Relaxed point defects in In2AsP (P-4m2)

Each is one defect in a periodic cell, named by the atoms that it adds and removes. Nearby atoms may have rearranged, and its site needn't be the most stable one. Unless it was free, the lattice is the bulk crystal's, which may come from another functional.

One interstitial P atom (As12In24P13, charge +3), relaxed in r2SCAN+rVV10:
49
Lattice="-4.2312 -8.4625 -5.9804 4.2312 -8.4625 5.9804 -8.4625 4.2312 5.9804" pbc="T T T"
P -6.178 -6.36 -2.892
P -2.281 -6.353 -2.888
In -2.091 -12.718 -1.607
In -6.463 -8.637 -1.571
In -1.97 -8.631 -1.567
In -1.988 -4.072 -1.557
P -4.216 -6.36 -1.528
In -6.486 -4.094 -1.533
As -4.219 -8.413 -0.112
As -4.227 -4.316 -0.094
As -4.166 -12.69 -0.013
As -8.539 -4.237 0.041
In 0.007 -14.818 1.303
In 0.019 -10.601 1.536
In -8.419 -6.383 1.515
In -0.002 -6.361 1.53
In -8.421 -2.104 1.519
In 0.013 -2.12 1.513
In -4.237 -10.653 1.598
In -4.268 -2.08 1.604
In -4.21 -6.372 1.694
P -10.558 -6.404 2.915
P -2.104 -2.212 2.941
P -6.354 -10.567 2.978
P -2.103 -10.516 2.965
P -6.358 -6.361 3.006
P -2.064 -6.371 3.026
P -6.374 -2.158 3.029
In -6.349 -12.698 4.39
In -6.328 -8.475 4.425
In 2.126 -8.452 4.374
In -6.334 -0.005 4.423
In -2.11 -8.458 4.489
In -6.316 -4.271 4.468
In -2.094 -4.27 4.465
As -8.458 -8.415 5.917
As -4.247 -8.454 5.996
As 0.055 -8.503 5.977
As -8.416 -4.25 6.006
As -4.198 -4.234 5.976
As -8.418 -0.016 5.991
As -4.252 -0.031 5.988
In -0.001 -6.361 7.492
In -4.167 -6.332 7.501
In -4.237 -2.143 7.516
P -6.31 -6.306 8.903
P -6.353 -2.124 8.938
P -2.068 -6.362 8.967
As -4.234 -4.295 11.887

One interstitial P atom (As12In24P13, charge -1), loosely relaxed in r2SCAN+rVV10:
49
Lattice="-4.2312 -8.4625 -5.9804 4.2312 -8.4625 5.9804 -8.4625 4.2312 5.9804" pbc="T T T"
P -6.666 -6.365 -2.958
P -3.164 -6.627 -2.34
In -1.929 -3.951 -1.563
In -2.09 -12.713 -1.474
In -2.158 -8.689 -1.481
In -6.34 -8.457 -1.515
In -6.325 -4.266 -1.532
As -4.136 -4.255 -0.064
As -8.436 -8.494 0.044
As -0.076 -0.148 -0.036
As -0.02 -12.88 0.102
As -4.284 -8.61 0.109
As -8.425 -4.239 0.073
In -0.053 -10.7 1.547
In -4.221 -6.39 1.485
In -0.023 -6.423 1.491
In -4.186 -2.175 1.508
In -8.239 -2.073 1.548
In -0.352 -15.1 1.59
In -4.341 -10.68 1.647
In -8.409 -6.384 1.574
In 0.021 -2.185 1.6
P -10.366 -1.131 2.353
P -2.107 -6.312 2.937
P -2.162 -10.611 2.998
P 2.032 -10.353 2.971
P -10.541 -6.458 2.99
P -6.306 -6.398 3.024
P 2.064 -6.28 2.974
P -2.096 -2.098 2.998
P -6.421 -10.629 3.097
P -6.214 -2.141 3.056
In -2.081 -8.428 4.341
In 2.041 -8.322 4.435
In -2.116 -4.214 4.421
In -6.346 -12.717 4.543
In -6.343 -8.504 4.54
In -6.325 -4.278 4.458
In -6.303 -0.01 4.466
As -4.121 -8.417 5.925
As -0.049 -8.47 5.996
As -8.468 -4.335 5.97
As -0.039 -4.261 5.995
As -4.213 -4.232 5.998
As -8.395 -0.037 6.02
In -0.242 -6.37 7.524
In -4.324 -6.348 7.528
In -4.258 -2.14 7.567
P -2.26 -6.349 9.04

One interstitial P atom (As12In24P13, charge -3), loosely relaxed in r2SCAN+rVV10:
49
Lattice="-4.2312 -8.4625 -5.9804 4.2312 -8.4625 5.9804 -8.4625 4.2312 5.9804" pbc="T T T"
In -3.891 -6.505 -4.345
P -6.218 -6.418 -3.137
P -2.049 -10.961 -2.552
P -2.02 -5.863 -2.627
In -6.187 -4.235 -1.83
In -2.084 -8.386 -1.731
In -6.39 -8.407 -1.532
In -2.118 -13.081 -1.354
In -2.06 -3.78 -1.357
As -8.193 -4.219 -0.26
As -4.198 -8.439 -0.083
As -8.507 -8.356 0.023
As -4.261 -4.112 -0.005
As 0.046 -4.018 0.15
In -0.007 -10.591 1.311
In -4.272 -6.305 1.445
In -0.084 -6.285 1.426
In -4.252 -10.56 1.472
In -8.684 -6.195 1.614
In -8.651 -2.223 1.579
In -4.263 -2.037 1.565
P -10.507 -4.214 1.694
In 0.284 -1.925 1.743
P -2.063 -10.52 2.819
P -6.395 -6.292 2.907
P -2.165 -6.336 2.938
P -6.351 -10.579 2.966
P -6.407 -2.069 2.958
P -2.077 -2.049 2.964
In 1.987 -8.441 4.245
In -2.19 -8.482 4.39
In -6.381 -8.411 4.353
In -6.321 -4.192 4.372
In -2.104 -4.193 4.371
In -6.418 -0.018 4.473
In -6.351 -12.689 4.555
As 4.006 -8.48 5.793
As -0.061 -8.441 5.911
As -8.466 -4.174 5.866
As -4.208 -4.21 5.94
As -8.387 -8.643 6.026
As -4.291 -8.518 5.958
As -0.07 -4.314 6.041
In -4.209 -6.364 7.478
In -4.233 -2.062 7.482
In -0.027 -6.413 7.584
P -6.408 -6.251 8.798
P -6.426 -2.157 8.821
P -2.143 -6.364 9.01

One interstitial P atom (As12In24P13, charge +2, atomic moments summing to 0.5 μB), loosely relaxed in r2SCAN+rVV10:
49
Lattice="-4.2312 -8.4625 -5.9804 4.2312 -8.4625 5.9804 -8.4625 4.2312 5.9804" pbc="T T T"
P -6.247 -6.376 -2.936
P -2.187 -6.36 -2.95
P -4.285 -5.937 -1.812
In -2.12 -12.723 -1.578
In -6.372 -8.585 -1.522
In -2.062 -8.554 -1.533
In -6.516 -4.07 -1.507
In -1.962 -4.104 -1.527
As -4.198 -12.681 -0.002
As -4.217 -8.466 -0.03
As -4.227 -4.258 -0.018
As -8.547 -4.269 0.073
In 0.04 -14.857 1.28
In -4.235 -10.572 1.533
In 0.008 -6.411 1.545
In -8.43 -2.105 1.526
In 0.02 -10.626 1.553
In -8.432 -6.421 1.556
In -4.217 -6.399 1.605
In 0.022 -2.153 1.561
In -4.254 -2.04 1.62
P -6.336 -10.605 2.983
P -2.107 -10.54 2.964
P -10.557 -6.385 2.973
P -6.336 -6.378 2.999
P -2.086 -6.368 2.999
P -6.368 -2.167 3.026
P -2.105 -2.183 2.973
In -6.337 -12.722 4.389
In -6.322 -8.499 4.414
In 2.126 -8.472 4.392
In -2.099 -4.275 4.45
In -6.318 -0.028 4.438
In -2.108 -8.458 4.454
In -6.329 -4.29 4.465
As -8.455 -8.438 5.92
As -8.456 4.114 5.913
As -4.228 -8.471 5.975
As 0.041 -8.488 5.97
As -8.439 -4.282 5.997
As -4.205 -4.247 5.977
As -8.392 -0.044 6.025
As -4.227 -0.047 5.99
In -4.172 -6.355 7.495
In -0.02 -6.342 7.465
In -4.223 -2.156 7.531
P -6.306 -6.334 8.923
P -2.073 -6.39 8.969
P -6.34 -2.136 8.958

One interstitial P atom (As12In24P13, charge -2, atomic moments summing to 0.5 μB), loosely relaxed in r2SCAN+rVV10:
49
Lattice="-4.2312 -8.4625 -5.9804 4.2312 -8.4625 5.9804 -8.4625 4.2312 5.9804" pbc="T T T"
In -3.982 -6.47 -4.337
P -6.26 -6.377 -3.093
P -2.022 -5.919 -2.705
P -2.08 -10.927 -2.621
In -6.274 -4.214 -1.734
In -6.396 -8.409 -1.551
In -2.127 -8.387 -1.578
In -2.063 -3.8 -1.451
In -2.095 -13.086 -1.445
As -8.315 -4.215 -0.15
As -8.496 -8.361 0.021
As -4.252 -8.437 -0.036
As -4.243 -4.137 -0.039
As 0.03 -4.044 0.084
In -0.031 -10.604 1.339
In -0.079 -6.281 1.417
In -4.239 -10.577 1.481
In -4.266 -6.29 1.467
In -4.252 -2.054 1.526
In -8.578 -2.164 1.595
In -8.637 -6.237 1.651
In 0.193 -1.977 1.719
P -10.577 -4.23 1.917
P -6.346 -10.578 2.949
P -2.079 -10.532 2.856
P -6.376 -6.3 2.938
P -2.15 -6.322 2.93
P -6.369 -2.068 2.966
P -2.099 -2.052 2.963
In 2.047 -8.452 4.267
In -2.149 -8.457 4.374
In -6.357 -8.43 4.37
In -6.324 -4.192 4.38
In -2.09 -4.192 4.368
In -6.363 -12.684 4.473
In -6.385 0.008 4.454
As 4.077 -8.476 5.835
As -4.249 -8.503 5.943
As -0.024 -8.441 5.9
As -8.457 -4.187 5.89
As -4.197 -4.21 5.92
As -8.406 -8.621 5.995
As -0.025 -4.292 5.993
In -4.199 -6.354 7.452
In -0.01 -6.391 7.538
In -4.221 -2.076 7.46
P -6.393 -6.231 8.773
P -6.41 -2.197 8.795
P -2.126 -6.353 8.969

One interstitial As atom (As13In24P12, charge +1), relaxed in r2SCAN+rVV10:
49
Lattice="-4.2312 -8.4625 -5.9804 4.2312 -8.4625 5.9804 -8.4625 4.2312 5.9804" pbc="T T T"
In -4.113 -6.326 -3.464
P -6.483 -6.317 -2.807
P -1.822 -6.294 -2.496
In -2.223 -12.698 -1.728
In -6.403 -8.501 -1.447
In -6.428 -4.132 -1.425
In -1.999 -8.566 -1.342
In -1.986 -4.046 -1.308
As -4.227 -8.448 0.001
As -8.585 -4.208 0.008
As -4.23 -4.168 0.007
In -4.221 -10.581 1.497
In -0.019 -6.381 1.477
In -8.472 -6.331 1.5
In -4.193 -6.306 1.491
In -8.595 -2.081 1.546
In 0.019 -10.81 1.595
In -4.27 -2.09 1.579
In 0.015 -1.953 1.598
P -6.333 -10.599 2.915
P -6.327 -6.261 2.872
P -2.119 -10.604 2.969
P -10.554 -6.254 2.987
P -2.103 -6.341 2.952
P -6.418 -2.116 2.966
P -2.127 -2.065 2.989
In -6.259 -12.847 4.171
In 1.992 -8.503 4.215
In -6.308 -8.373 4.241
In -2.122 -8.463 4.391
In -6.355 -4.223 4.405
In -2.1 -4.221 4.382
In -6.349 -0.01 4.392
As -8.506 -8.497 5.709
As -4.271 -8.491 5.888
As 0.02 -8.521 5.902
As -4.216 -4.246 5.91
As 0.018 -4.218 5.918
As -4.289 -0.015 6.009
As -7.507 -10.704 6.125
As -8.347 -4.396 6.101
As -8.327 0.106 6.119
In -4.188 -6.383 7.404
In 0.121 -6.381 7.358
In -4.211 -2.161 7.472
P -2.02 -6.481 8.773
P -6.28 -6.454 8.899
P -6.357 -2.133 8.861
As -4.264 -4.401 11.584

One interstitial As atom (As13In24P12, charge -1), loosely relaxed in r2SCAN+rVV10:
49
Lattice="-4.2312 -8.4625 -5.9804 4.2312 -8.4625 5.9804 -8.4625 4.2312 5.9804" pbc="T T T"
P -6.648 -6.346 -2.969
As -3.191 -6.645 -2.209
In -1.956 -3.974 -1.577
In -2.117 -12.732 -1.496
In -2.115 -8.792 -1.466
In -6.32 -8.445 -1.524
In -6.337 -4.258 -1.517
As -8.425 -8.502 0.031
As -4.154 -4.217 -0.038
As -0.081 -0.12 -0.019
As -0.039 -12.842 0.065
As -4.272 -8.618 0.119
As -8.439 -4.244 0.078
In -4.218 -6.38 1.477
In -0.034 -6.425 1.476
In -4.206 -2.137 1.527
In -0.316 -15.035 1.571
In -0.05 -10.701 1.565
In -8.403 -6.396 1.564
In -0.007 -2.182 1.579
In -8.248 -2.083 1.561
In -4.347 -10.68 1.666
P -10.376 -1.094 2.278
P -10.552 -6.503 2.949
P -2.107 -6.306 2.933
P -2.163 -10.608 3.009
P 2.035 -10.356 2.986
P -6.304 -6.4 3.017
P 2.054 -6.296 2.958
P -2.104 -2.093 3.001
P -6.432 -10.636 3.103
P -6.231 -2.141 3.075
In -2.083 -8.42 4.339
In 2.037 -8.32 4.443
In -2.119 -4.213 4.419
In -6.359 -12.723 4.549
In -6.341 -8.501 4.532
In -6.314 -4.29 4.46
In -6.305 -0.006 4.475
As -4.122 -8.425 5.923
As -0.055 -8.448 6
As -8.446 -4.355 5.984
As -4.208 -4.244 6.002
As -0.044 -4.249 5.996
As -8.417 -0.041 6.003
In -4.328 -6.362 7.532
In -0.238 -6.349 7.534
In -4.261 -2.144 7.56
P -2.262 -6.351 9.044

One interstitial As atom (As13In24P12, charge -3), relaxed in r2SCAN+rVV10:
49
Lattice="-4.2312 -8.4625 -5.9804 4.2312 -8.4625 5.9804 -8.4625 4.2312 5.9804" pbc="T T T"
In -3.949 -6.506 -4.315
P -6.248 -6.401 -3.089
P -1.991 -5.872 -2.634
P -2.009 -11.022 -2.454
In -6.25 -4.231 -1.739
In -2.094 -8.379 -1.638
In -6.377 -8.416 -1.522
In -2.03 -3.775 -1.383
In -2.078 -13.176 -1.342
As -8.285 -4.235 -0.172
As -4.212 -8.458 -0.035
As -8.492 -8.374 0.033
As -4.236 -4.136 -0.015
As 0.049 -4.031 0.154
In -0.033 -10.638 1.312
In -0.091 -6.297 1.408
In -4.242 -10.598 1.492
In -4.267 -6.308 1.469
In -8.611 -2.181 1.6
In -4.242 -2.059 1.551
In -8.684 -6.274 1.692
As -10.642 -4.282 1.753
In 0.276 -2.042 1.857
P -2.067 -10.55 2.849
P -6.375 -6.311 2.936
P -2.151 -6.345 2.939
P -6.347 -10.602 2.969
P -6.372 -2.079 2.973
P -2.086 -2.072 3.001
In 1.998 -8.45 4.194
In -2.154 -8.486 4.387
In -6.355 -8.441 4.365
In -6.313 -4.204 4.387
In -2.088 -4.221 4.392
In -6.435 -12.705 4.548
In -6.401 -0.025 4.488
As 3.939 -8.53 5.804
As -4.254 -8.519 5.948
As -0.031 -8.455 5.906
As -8.451 -4.204 5.891
As -4.197 -4.231 5.944
As -8.361 -8.683 6.037
As -0.041 -4.34 6.04
In -4.209 -6.38 7.479
In -4.22 -2.084 7.477
In -0.033 -6.433 7.587
P -6.42 -6.268 8.767
P -6.429 -2.174 8.779
P -2.146 -6.383 9.015

One interstitial As atom (As13In24P12, charge +2, atomic moments summing to 0.5 μB), loosely relaxed in r2SCAN+rVV10:
49
Lattice="-4.2312 -8.4625 -5.9804 4.2312 -8.4625 5.9804 -8.4625 4.2312 5.9804" pbc="T T T"
P -6.35 -6.36 -3.005
In -2.131 -12.74 -1.585
In -1.973 -8.679 -1.601
In -6.389 -8.512 -1.582
In -6.409 -4.22 -1.561
In -1.979 -4.038 -1.59
As -3.751 -6.362 -1.232
As -4.23 -8.563 -0.012
As -8.502 -4.242 0
As -4.237 -4.166 -0.005
In -0.048 -14.822 1.428
In -0.038 -10.614 1.515
In -8.447 -6.378 1.489
In -0.038 -6.362 1.518
In -8.344 -2.114 1.479
In -0.022 -2.109 1.493
In -4.242 -10.727 1.628
In -4.221 -1.998 1.629
In -4.246 -6.368 1.7
P -10.583 -6.448 2.891
P -10.59 -2.131 2.932
P -6.379 -10.584 2.985
P -2.118 -10.574 2.992
P -6.399 -6.364 3.012
P -2.094 -6.361 3.017
P -6.338 -2.135 3.025
P -2.087 -2.148 2.977
In -6.37 -12.707 4.411
In -6.362 -8.489 4.434
In 2.092 -8.445 4.396
In -2.12 -4.237 4.44
In -6.329 0.015 4.425
In -2.136 -8.476 4.45
In -6.327 -4.256 4.452
As -8.49 -8.459 5.935
As -4.256 -8.451 5.977
As -0.005 -8.467 5.96
As -8.437 -4.251 5.987
As 0.005 -4.256 5.956
As -4.217 -4.229 5.968
As -8.429 -0.014 5.979
As -4.225 -0.028 5.963
In -0.008 -6.359 7.516
In -4.199 -6.331 7.493
In -4.253 -2.128 7.508
P -6.355 -6.275 8.875
P -6.378 -2.13 8.924
P -2.115 -6.354 8.956
As -4.258 -4.258 11.905

One interstitial As atom (As13In24P12, charge -2, atomic moments summing to 0.6 μB), loosely relaxed in r2SCAN+rVV10:
49
Lattice="-4.2312 -8.4625 -5.9804 4.2312 -8.4625 5.9804 -8.4625 4.2312 5.9804" pbc="T T T"
In -4.021 -6.477 -4.317
P -6.275 -6.38 -3.057
P -1.998 -5.932 -2.716
P -2.039 -10.962 -2.564
In -6.294 -4.216 -1.691
In -6.375 -8.425 -1.537
In -2.126 -8.372 -1.526
In -2.059 -3.816 -1.46
In -2.102 -13.134 -1.423
As -8.34 -4.235 -0.101
As -4.251 -8.459 0.002
As -8.481 -8.393 0.026
As -4.232 -4.161 -0.031
As 0.028 -4.071 0.085
In -0.041 -10.636 1.343
In -0.085 -6.299 1.419
In -4.238 -10.604 1.511
In -4.259 -6.303 1.49
In -4.23 -2.076 1.53
In -8.538 -2.136 1.598
In -8.605 -6.31 1.682
In 0.179 -2.065 1.772
As -10.656 -4.309 1.909
P -2.075 -10.551 2.876
P -2.141 -6.337 2.943
P -6.346 -10.604 2.975
P -6.356 -6.323 2.967
P -6.343 -2.083 2.978
P -2.1 -2.082 2.998
In 2.036 -8.456 4.238
In -6.355 -8.46 4.391
In -2.133 -8.472 4.384
In -6.322 -4.205 4.393
In -2.09 -4.222 4.401
In -6.403 -12.709 4.507
In -6.376 -0.01 4.469
As 4.018 -8.514 5.842
As -4.235 -8.501 5.944
As -0.013 -8.458 5.91
As -8.448 -4.209 5.911
As -4.201 -4.229 5.94
As -8.409 -8.652 6.006
As -0.024 -4.315 6.018
In -4.203 -6.368 7.473
In -4.212 -2.096 7.477
In -0.016 -6.417 7.559
P -6.407 -6.248 8.769
P -6.415 -2.203 8.781
P -2.13 -6.373 8.99

One interstitial In atom (As12In25P12, charge +3), relaxed in r2SCAN+rVV10:
49
Lattice="-4.2312 -8.4625 -5.9804 4.2312 -8.4625 5.9804 -8.4625 4.2312 5.9804" pbc="T T T"
P -2.13 -10.546 -2.978
P -6.442 -6.351 -2.958
P -2.154 -6.375 -2.978
In -6.239 -4.203 -1.638
In -2.149 -12.777 -1.469
In -6.366 -8.47 -1.536
In -2.157 -4.143 -1.461
In -2.135 -8.461 -1.31
As -4.27 -4.265 0.047
As -8.42 -4.236 0.004
As -4.311 -8.46 0.055
In -0.18 -14.689 1.536
In -10.606 -4.23 1.473
In -4.246 -2.118 1.541
In -4.25 -10.58 1.558
In -0.038 -10.562 1.567
In -8.324 -6.471 1.565
In -4.229 -6.371 1.598
In -0.037 -6.346 1.576
In -0.164 -2.248 1.552
In -8.341 -1.995 1.57
P 2.097 -10.597 2.978
P -6.368 -10.55 2.977
P -2.146 -10.541 3
P -2.122 -6.343 3.015
P -6.311 -2.121 3.043
P -2.184 -2.127 3.037
P -6.312 -6.348 3.061
In -6.355 -12.697 4.28
In 1.955 -8.456 4.324
In -6.339 -8.484 4.449
In -6.333 0.016 4.431
In -2.117 -8.442 4.457
In -6.34 -4.23 4.468
In -2.156 -4.247 4.453
As -8.458 -0.059 5.949
As -0.013 -8.462 6.007
As 4.148 -8.467 5.963
As -8.462 -8.4 5.962
As -4.238 -8.431 5.974
As -8.418 -4.221 6.035
As -4.245 -4.24 6.002
As -0.042 -4.2 5.981
As -4.244 -0.038 5.975
In -4.255 -6.338 7.519
In -0.04 -6.321 7.49
In -4.24 -2.137 7.513
P -2.141 -6.377 8.944
P -6.352 -2.09 8.949

One interstitial In atom (As12In25P12, charge +1), relaxed in r2SCAN+rVV10:
49
Lattice="-4.2312 -8.4625 -5.9804 4.2312 -8.4625 5.9804 -8.4625 4.2312 5.9804" pbc="T T T"
P -2.107 -10.576 -2.974
P -6.584 -6.349 -2.824
In -2.113 -8.445 -1.556
In -2.098 -4.236 -1.607
In -2.122 -12.691 -1.534
In -6.376 -8.508 -1.469
In -6.379 -4.164 -1.5
As -4.199 -4.197 -0.059
As -4.234 -12.69 0.015
As -4.22 -8.457 0.004
As -8.524 -4.167 -0.002
As -0.016 -4.245 -0.004
As -8.44 -8.462 0.118
In -4.264 -10.571 1.549
In -0.022 -10.578 1.528
In -0.005 -6.353 1.546
In -8.497 -6.279 1.535
In -4.167 -6.3 1.465
In -4.13 -2.118 1.519
In 0.029 -2.129 1.54
In -0.309 -14.833 1.718
In -8.189 -2.099 1.746
P -6.315 -6.092 2.844
P -10.597 -2.124 2.92
P -2.132 -10.579 2.967
P -2.12 -6.341 2.988
P 2.09 -6.346 3.012
P -2.068 -2.103 3.001
P -6.349 -10.571 3.058
P -6.112 -2.111 3.126
In -6.342 -12.99 4.211
In -6.362 -8.162 4.223
In -2.118 -8.469 4.404
In 2.129 -8.479 4.407
In -2.096 -4.231 4.424
In -6.283 -4.201 4.54
In -6.296 -0.029 4.549
As -4.263 -8.504 5.932
As 0.014 -8.501 5.932
In -6.367 -10.574 5.958
As -8.449 -8.484 5.977
As -8.462 -4.228 5.975
As -4.159 -4.233 6.039
In -0.03 -6.393 7.44
In -4.297 -6.4 7.462
In -4.243 -2.131 7.599
P -2.154 -6.607 8.827
P -6.358 -6.348 8.935
As -4.208 -4.242 11.944

One interstitial In atom (As12In25P12, charge +2, atomic moments summing to 0.6 μB), relaxed in r2SCAN+rVV10:
49
Lattice="-4.2312 -8.4625 -5.9804 4.2312 -8.4625 5.9804 -8.4625 4.2312 5.9804" pbc="T T T"
P -2.107 -10.589 -2.967
P -6.56 -6.346 -2.836
In -2.119 -8.468 -1.554
In -2.109 -4.221 -1.596
In -2.126 -12.711 -1.539
In -6.365 -8.515 -1.482
In -6.366 -4.157 -1.51
As -4.231 -12.684 0.013
As -4.224 -8.459 0.003
As -8.526 -4.172 -0.004
As -4.211 -4.216 -0.046
As -0.027 -4.241 -0.001
As -8.44 -8.462 0.088
In -4.237 -10.57 1.545
In 0.003 -10.565 1.532
In -0.019 -6.354 1.546
In -8.511 -6.303 1.537
In -4.164 -6.319 1.479
In -4.132 -2.125 1.511
In 0.034 -2.132 1.549
In -0.291 -14.819 1.726
In -8.202 -2.103 1.748
P -6.323 -6.126 2.854
P -10.593 -2.124 2.929
P -6.347 -10.569 3.047
P -2.115 -10.583 2.959
P -2.123 -6.345 3
P 2.087 -6.344 2.997
P -2.07 -2.105 2.991
P -6.134 -2.115 3.11
In -6.359 -12.962 4.219
In -6.358 -8.182 4.228
In -2.101 -8.481 4.394
In 2.116 -8.454 4.407
In -2.089 -4.227 4.418
In -6.292 -4.209 4.539
In -6.316 -0.026 4.546
As -4.26 -8.514 5.937
As 0.01 -8.495 5.948
As -8.441 -12.68 5.976
In -6.362 -10.573 5.967
As -8.437 -8.487 5.979
As -8.467 -4.225 5.97
As -4.159 -4.231 6.025
In -0.024 -6.377 7.441
In -4.302 -6.384 7.471
In -4.254 -2.127 7.581
P -2.15 -6.568 8.844
P -6.352 -6.336 8.953

In in place of one P atom (As12In25P11, charge -2), loosely relaxed in r2SCAN+rVV10:
48
Lattice="-4.2312 -8.4625 -5.9804 4.2312 -8.4625 5.9804 -8.4625 4.2312 5.9804" pbc="T T T"
P -6.422 -6.381 -3.047
In -2.109 -6.346 -2.977
In -2.14 -12.726 -1.586
In -6.307 -4.286 -1.587
In -2.11 -8.549 -1.489
In -6.327 -8.441 -1.529
In -2.109 -4.141 -1.491
As -0.056 -12.7 -0.056
As -8.405 -4.257 -0.057
As -8.459 -8.458 0.001
As 0.022 -8.51 0.05
As -4.251 -4.168 0.048
As -4.246 -8.518 0.069
As 0.009 -4.147 0.066
In -0.069 -14.828 1.485
In 0.016 -10.629 1.539
In -8.447 -6.333 1.541
In -4.224 -6.333 1.515
In 0.011 -6.328 1.479
In -8.368 -2.121 1.493
In -4.275 -10.614 1.59
In -4.191 -2.078 1.586
In 0.074 -2.049 1.58
P -2.088 -6.317 2.947
P -6.38 -10.607 3.034
P -2.115 -10.602 2.977
P 2.097 -10.53 2.99
P -10.534 -6.401 3.015
P -6.329 -6.341 2.991
P -6.278 -2.087 3.004
P -2.061 -2.089 3.004
In -2.096 -8.443 4.368
In 2.088 -8.445 4.385
In -6.364 -4.213 4.434
In -2.109 -4.221 4.423
In -6.362 -12.727 4.478
In -6.355 -8.458 4.455
In -6.382 0.003 4.464
As 4.166 -8.481 5.924
As -4.176 -8.449 5.915
As -0.009 -8.461 5.958
As -4.226 -4.235 5.97
As -0.007 -4.244 5.983
In -4.277 -6.369 7.508
In -0.079 -6.366 7.522
In -4.226 -2.118 7.514
P -6.36 -2.118 8.927
P -2.175 -6.358 8.972

In in place of one P atom (As12In25P11, charge -1, atomic moments summing to 0.6 μB), loosely relaxed in r2SCAN+rVV10:
48
Lattice="-4.2312 -8.4625 -5.9804 4.2312 -8.4625 5.9804 -8.4625 4.2312 5.9804" pbc="T T T"
P -6.442 -6.382 -3.05
In -2.144 -12.685 -1.598
In -6.336 -4.279 -1.606
In -6.352 -8.439 -1.539
In -2.115 -8.513 -1.358
In -2.094 -4.147 -1.371
As -0.057 -12.703 -0.073
As -8.467 -8.448 0.01
As -8.414 -4.242 -0.048
As -4.281 -4.198 0.041
As -4.289 -8.515 0.084
In -0.111 -14.828 1.469
In 0.005 -10.656 1.535
In -8.448 -6.319 1.543
In -4.239 -6.342 1.543
In 0.026 -6.335 1.517
In -8.338 -2.084 1.472
In -4.278 -10.634 1.587
In -4.174 -2.076 1.564
In 0.053 -2.039 1.587
P -2.092 -6.313 2.944
P -6.377 -10.607 3.027
P -2.117 -10.601 2.962
P 2.102 -10.618 2.984
P -10.544 -6.309 3.019
P -6.343 -6.341 3.002
In -10.573 -2.126 2.96
P -6.26 -2.094 2.985
P -2.072 -2.096 3.005
In -2.089 -8.445 4.349
In -6.351 -8.464 4.447
In 2.093 -8.483 4.375
In -6.35 -4.21 4.422
In -2.118 -4.225 4.43
In -6.349 0.005 4.432
In -6.354 -12.724 4.467
As -0.004 -8.471 5.936
As 4.171 -8.493 5.914
As -4.168 -8.436 5.891
As -4.233 -4.232 5.977
As -0.007 -4.245 5.967
As -8.4 -4.274 6.055
As -8.399 0.066 6.054
In -4.263 -6.374 7.497
In -0.08 -6.371 7.495
In -4.223 -2.115 7.514
P -6.343 -2.117 8.948
P -2.167 -6.353 8.959

In in place of one As atom (As11In25P12, charge -2), loosely relaxed in r2SCAN+rVV10:
48
Lattice="-4.2312 -8.4625 -5.9804 4.2312 -8.4625 5.9804 -8.4625 4.2312 5.9804" pbc="T T T"
In -4.223 -8.456 -5.955
P -2.09 -10.621 -2.94
P -6.362 -6.29 -2.946
P -2.094 -6.276 -2.929
In -6.34 -8.452 -1.571
In -2.095 -8.449 -1.595
In -2.092 -12.738 -1.541
In -6.328 -4.2 -1.5
In -2.048 -4.174 -1.511
As -0.009 -12.67 0.011
As -8.444 -8.452 -0.001
As -4.204 -8.438 -0.038
As -8.437 -4.206 -0.001
As -4.187 -4.211 0.009
In -4.214 -10.562 1.488
In -0.02 -10.572 1.503
In -0.024 -6.362 1.508
In -8.48 -6.324 1.539
In -4.23 -6.338 1.531
In 0.013 -14.778 1.586
In -8.487 -2.117 1.562
In -4.216 -2.097 1.551
In 0.004 -2.131 1.592
P -6.302 -10.558 2.932
P 2.068 -10.595 2.939
P 2.07 -6.344 2.936
P -2.122 -10.574 2.974
P -2.126 -6.36 2.995
P -6.345 -6.345 2.981
P -6.343 -2.108 2.99
P -2.137 -2.167 3.052
In -6.336 -12.7 4.392
In -6.381 -8.476 4.425
In -2.156 -8.477 4.446
In 2.132 -8.472 4.384
In -6.34 -4.227 4.43
In -6.339 0.016 4.438
In -2.148 -4.262 4.48
As -0.021 -8.495 5.922
As -4.271 -8.474 5.977
As -4.257 -4.254 6.022
As 0.007 -4.254 5.973
As -8.468 -4.232 5.954
As -8.423 -0.02 6.015
In 0.039 -6.401 7.487
In -4.236 -2.103 7.534
In -4.239 -6.382 7.552
P -2.065 -6.375 8.914

In in place of one As atom (As11In25P12, charge -1, atomic moments summing to 0.6 μB), loosely relaxed in r2SCAN+rVV10:
48
Lattice="-4.2312 -8.4625 -5.9804 4.2312 -8.4625 5.9804 -8.4625 4.2312 5.9804" pbc="T T T"
P -2.062 -10.602 -2.911
P -6.379 -6.315 -2.939
In -2.1 -12.76 -1.547
In -6.365 -8.451 -1.525
In -2.069 -8.445 -1.541
In -6.316 -4.193 -1.515
In -2.071 -4.156 -1.504
As -0.002 -12.789 0.005
As -8.472 -8.454 0.018
As -4.207 -8.431 -0.036
As -8.422 -4.209 -0.013
As -4.198 -4.214 0.017
In -4.204 -10.563 1.474
In -0.016 -10.631 1.486
In -8.475 -6.319 1.531
In -4.246 -6.341 1.54
In -0.029 -6.305 1.499
In -8.464 -2.112 1.538
In -4.235 -2.092 1.549
In 0.033 -14.833 1.716
In 0.001 -2.076 1.72
P -6.295 -10.558 2.906
P 2.067 -6.348 2.925
P -2.113 -10.584 2.954
P -6.36 -6.348 2.989
P -2.128 -6.349 2.975
P -6.351 -2.1 2.999
P -10.51 -2.059 3.075
P -2.167 -2.145 3.071
In -6.29 -12.683 4.358
In -6.37 -8.491 4.41
In -2.157 -8.475 4.412
In 2.066 -8.486 4.357
In -6.342 -4.227 4.426
In -6.339 0.033 4.429
In -2.142 -4.27 4.474
As -0.048 -8.497 5.92
As -4.262 -8.474 5.958
As -4.253 -4.254 6.003
As 0.01 -4.25 5.962
As -8.441 -4.232 5.99
As -8.43 0.092 6.013
In -4.229 -6.38 7.53
In 0.034 -6.396 7.467
In -4.238 -2.118 7.525
P -6.389 -6.378 8.897
P -2.064 -6.366 8.903
In -4.228 -4.228 11.906
